Relaxed structures: Pm-3m Sr3SnO(100) on P63/mmc Tb(10-10)

3 cells of Sr3SnO(100) on 4 of Tb(10-10), with [011] along [1-210]; the film is strained by +3.5% and +0.2% in the plane and −0.9% along its normal. The learned potential PET-MAD placed the film on the substrate, for up to three pairs of terminations. DFT then relaxed up to 6 Å on each side of the interface, with the rest of the substrate held and the rest of the film rigid, and the same atoms of each slab alone.

The interface (9 O, 9 Sn, 27 Sr and 32 Tb atoms), relaxed in r2SCAN+rVV10:
77
Lattice="-7.2722 0 0 -3.6361 -11.2644 0 0 0 40.32" pbc="T T F"
Tb -9.105 -7.041 7.399
Tb -5.469 -7.041 7.399
Tb -5.469 -1.409 7.399
Tb -1.833 -1.409 7.399
Tb -7.287 -9.861 8.486
Tb -3.651 -9.861 8.486
Tb -7.287 -4.229 8.486
Tb -3.651 -4.229 8.486
Tb -7.28 -7.042 10.458
Tb -3.643 -7.042 10.458
Tb -7.28 -1.41 10.458
Tb -3.643 -1.41 10.458
Tb -9.093 -9.859 11.532
Tb -5.457 -9.859 11.532
Tb -5.457 -4.227 11.532
Tb -1.821 -4.227 11.532
Tb -9.06 -7.042 13.619
Tb -5.495 -7.049 13.622
Tb -5.458 -1.412 13.757
Tb -1.826 -1.409 13.752
Tb -3.643 -9.939 14.678
Tb -3.634 -4.161 14.667
Tb -7.282 -9.909 14.815
Tb -7.27 -4.168 14.818
Tb -3.638 -7.055 16.29
Tb -7.277 -7.043 16.738
Tb -3.647 -1.53 16.838
Tb -7.273 -1.291 16.887
Tb -9.179 -9.593 17.818
Tb -5.371 -9.593 17.817
Tb -5.351 -4.504 17.792
Tb -1.928 -4.494 17.793
Sn -7.272 -7.098 19.985
Sr -3.636 -7.064 20.02
Sn -3.639 -10.812 20.241
Sr -7.276 -2.949 20.207
Sr -3.633 -0.001 20.189
Sn -3.636 -3.374 20.269
Sr -9.079 -8.965 22.612
Sr -5.463 -8.967 22.615
O -3.636 -7.091 22.647
Sr -5.467 -5.227 22.63
Sr -1.808 -5.227 22.632
O -7.273 -10.892 22.708
O -7.273 -3.3 22.712
Sr -5.455 -1.46 22.837
Sr -1.821 -1.462 22.837
Sr -7.273 -10.849 25.224
Sn -3.637 -10.849 25.224
Sn -7.273 -7.095 25.224
Sr -3.637 -7.095 25.224
Sr -7.273 -3.34 25.224
Sn -3.637 -3.34 25.224
O -7.273 -10.849 27.766
Sr -9.091 -8.972 27.766
Sr -5.455 -8.972 27.766
O -3.637 -7.095 27.766
Sr -5.455 -5.217 27.766
Sr -1.819 -5.217 27.766
O -7.273 -3.34 27.766
Sr -5.455 -1.462 27.766
Sr -1.819 -1.462 27.766
Sr -7.274 -10.852 30.313
Sr -3.638 -7.097 30.313
Sr -7.274 -3.342 30.313
Sn -3.633 -10.85 30.425
Sn -7.269 -7.095 30.425
Sn -3.633 -3.34 30.425
O -7.272 -10.857 32.725
O -3.636 -7.102 32.725
O -7.272 -3.347 32.725
Sr -9.097 -8.98 32.886
Sr -5.454 -8.983 32.883
Sr -5.461 -5.226 32.886
Sr -1.818 -5.228 32.883
Sr -5.454 -1.474 32.883
Sr -1.825 -1.471 32.886

The strained slab of Pm-3m Sr3SnO(100) alone (9 O, 9 Sn and 27 Sr atoms), relaxed in r2SCAN+rVV10:
45
Lattice="-7.2722 0 0 -3.6361 -11.2644 0 0 0 25.92" pbc="T T F"
Sr -7.274 -10.856 6.6
Sr -3.638 -7.101 6.6
Sr -7.274 -3.346 6.6
Sn -3.638 -10.855 7.016
Sn -7.274 -7.101 7.016
Sn -3.638 -3.346 7.016
O -7.274 -10.855 9.214
Sr -9.092 -8.978 9.203
Sr -5.456 -8.978 9.201
O -3.638 -7.101 9.214
Sr -5.456 -5.223 9.202
Sr -1.82 -5.223 9.201
O -7.274 -3.346 9.214
Sr -5.456 -1.469 9.201
Sr -1.82 -1.468 9.203
Sr -7.274 -10.855 11.747
Sn -3.638 -10.855 11.747
Sn -7.274 -7.101 11.747
Sr -3.638 -7.101 11.747
Sr -7.274 -3.346 11.747
Sn -3.638 -3.346 11.747
O -7.274 -10.855 14.288
Sr -9.092 -8.978 14.288
Sr -5.456 -8.978 14.288
O -3.638 -7.101 14.288
Sr -5.456 -5.223 14.288
Sr -1.82 -5.223 14.288
O -7.274 -3.346 14.288
Sr -5.456 -1.468 14.288
Sr -1.82 -1.468 14.288
Sr -7.276 -10.858 16.835
Sr -3.639 -7.103 16.835
Sr -7.276 -3.349 16.835
Sn -3.635 -10.856 16.947
Sn -7.271 -7.101 16.947
Sn -3.635 -3.347 16.947
O -7.274 -10.863 19.248
O -3.638 -7.108 19.248
O -7.274 -3.353 19.248
Sr -9.098 -8.987 19.408
Sr -5.456 -8.989 19.405
Sr -5.462 -5.232 19.408
Sr -1.819 -5.235 19.405
Sr -5.456 -1.48 19.405
Sr -1.826 -1.477 19.408

The interface (9 O, 9 Sn, 27 Sr and 32 Tb atoms), relaxed in r2SCAN+rVV10:
77
Lattice="-7.2722 0 0 -3.6361 -11.2644 0 0 0 40.32" pbc="T T F"
Tb -9.105 -7.041 7.111
Tb -5.469 -7.041 7.111
Tb -5.469 -1.409 7.111
Tb -1.833 -1.409 7.111
Tb -7.287 -9.861 8.198
Tb -3.651 -9.861 8.198
Tb -7.287 -4.229 8.198
Tb -3.651 -4.229 8.198
Tb -7.28 -7.042 10.17
Tb -3.643 -7.042 10.17
Tb -7.28 -1.41 10.17
Tb -3.643 -1.41 10.17
Tb -9.093 -9.859 11.244
Tb -5.457 -9.859 11.244
Tb -5.457 -4.227 11.244
Tb -1.821 -4.227 11.244
Tb -5.453 -1.455 13.337
Tb -1.817 -1.366 13.337
Tb -9.087 -7.042 13.417
Tb -5.449 -7.044 13.507
Tb -7.329 -9.812 14.407
Tb -3.563 -9.819 14.414
Tb -7.341 -4.261 14.409
Tb -3.576 -4.279 14.412
Tb -7.27 -1.408 16.261
Tb -3.633 -1.412 16.251
Tb -3.55 -7.052 16.63
Tb -7.307 -7.032 16.599
Tb -5.45 -10.048 17.23
Tb -5.447 -4.036 17.23
Tb -9.091 -10.198 17.799
Tb -1.815 -3.889 17.798
Sr -7.27 -1.416 20.045
Sr -3.634 -1.408 20.037
O -9.088 -10.63 20.083
O -1.817 -3.459 20.082
Sr -7.229 -8.774 20.409
Sr -3.702 -8.8 20.444
Sr -7.221 -5.3 20.421
Sr -3.696 -5.302 20.431
O -5.457 -7.045 20.688
Sr -9.082 -10.861 22.789
Sn -5.455 -10.852 22.756
Sn -5.453 -3.238 22.755
Sr -1.818 -3.228 22.789
Sn -9.09 -7.044 22.898
Sr -5.461 -7.042 23.003
O -9.09 -10.799 25.406
Sr -7.271 -8.922 25.406
Sr -3.635 -8.922 25.406
O -5.454 -7.045 25.406
Sr -7.271 -5.167 25.406
Sr -3.635 -5.167 25.406
O -1.817 -3.29 25.406
Sr -7.271 -1.412 25.406
Sr -3.635 -1.412 25.406
Sr -9.09 -10.799 27.948
Sn -5.454 -10.799 27.948
Sn -9.09 -7.045 27.948
Sr -5.454 -7.045 27.948
Sn -5.453 -3.29 27.948
Sr -1.817 -3.29 27.948
O -9.091 -10.804 30.548
Sr -7.27 -8.92 30.503
Sr -3.634 -8.921 30.501
O -5.455 -7.049 30.548
Sr -7.27 -5.166 30.501
Sr -3.633 -5.165 30.503
O -1.819 -3.294 30.548
Sr -7.27 -1.41 30.503
Sr -3.634 -1.411 30.501
Sn -5.455 -10.802 32.813
Sn -9.091 -7.047 32.813
Sn -5.455 -3.292 32.813
Sr -9.091 -10.801 33.17
Sr -5.455 -7.046 33.17
Sr -1.819 -3.292 33.17

The strained slab of Pm-3m Sr3SnO(100) alone (9 O, 9 Sn and 27 Sr atoms), relaxed in r2SCAN+rVV10:
45
Lattice="-7.2722 0 0 -3.6361 -11.2644 0 0 0 25.92" pbc="T T F"
Sr -7.267 -8.926 6.515
Sr -3.636 -8.924 6.507
Sr -7.271 -5.17 6.507
Sr -3.63 -5.17 6.514
Sr -7.267 -1.417 6.512
Sr -3.636 -1.414 6.506
O -9.084 -10.812 6.678
O -5.449 -7.057 6.679
O -1.812 -3.303 6.678
Sn -5.45 -10.805 9.023
Sn -9.086 -7.05 9.023
Sn -5.45 -3.295 9.023
Sr -9.087 -10.804 9.091
Sr -5.45 -7.047 9.091
Sr -1.814 -3.291 9.091
O -9.086 -10.802 11.64
Sr -7.267 -8.924 11.64
Sr -3.631 -8.924 11.64
O -5.449 -7.047 11.64
Sr -7.267 -5.169 11.64
Sr -3.631 -5.169 11.64
O -1.813 -3.292 11.64
Sr -7.267 -1.415 11.64
Sr -3.631 -1.415 11.64
Sr -9.086 -10.802 14.181
Sn -5.449 -10.802 14.181
Sn -9.086 -7.047 14.181
Sr -5.449 -7.047 14.181
Sn -5.449 -3.292 14.181
Sr -1.813 -3.292 14.181
Sr -7.266 -8.922 16.736
Sr -3.63 -8.923 16.735
Sr -7.266 -5.168 16.735
Sr -3.63 -5.167 16.736
Sr -7.266 -1.413 16.736
Sr -3.63 -1.413 16.735
O -9.087 -10.806 16.782
O -5.451 -7.052 16.782
O -1.815 -3.297 16.782
Sn -5.451 -10.804 19.047
Sn -9.087 -7.049 19.047
Sn -5.451 -3.294 19.047
Sr -9.087 -10.804 19.404
Sr -5.451 -7.049 19.404
Sr -1.815 -3.294 19.404
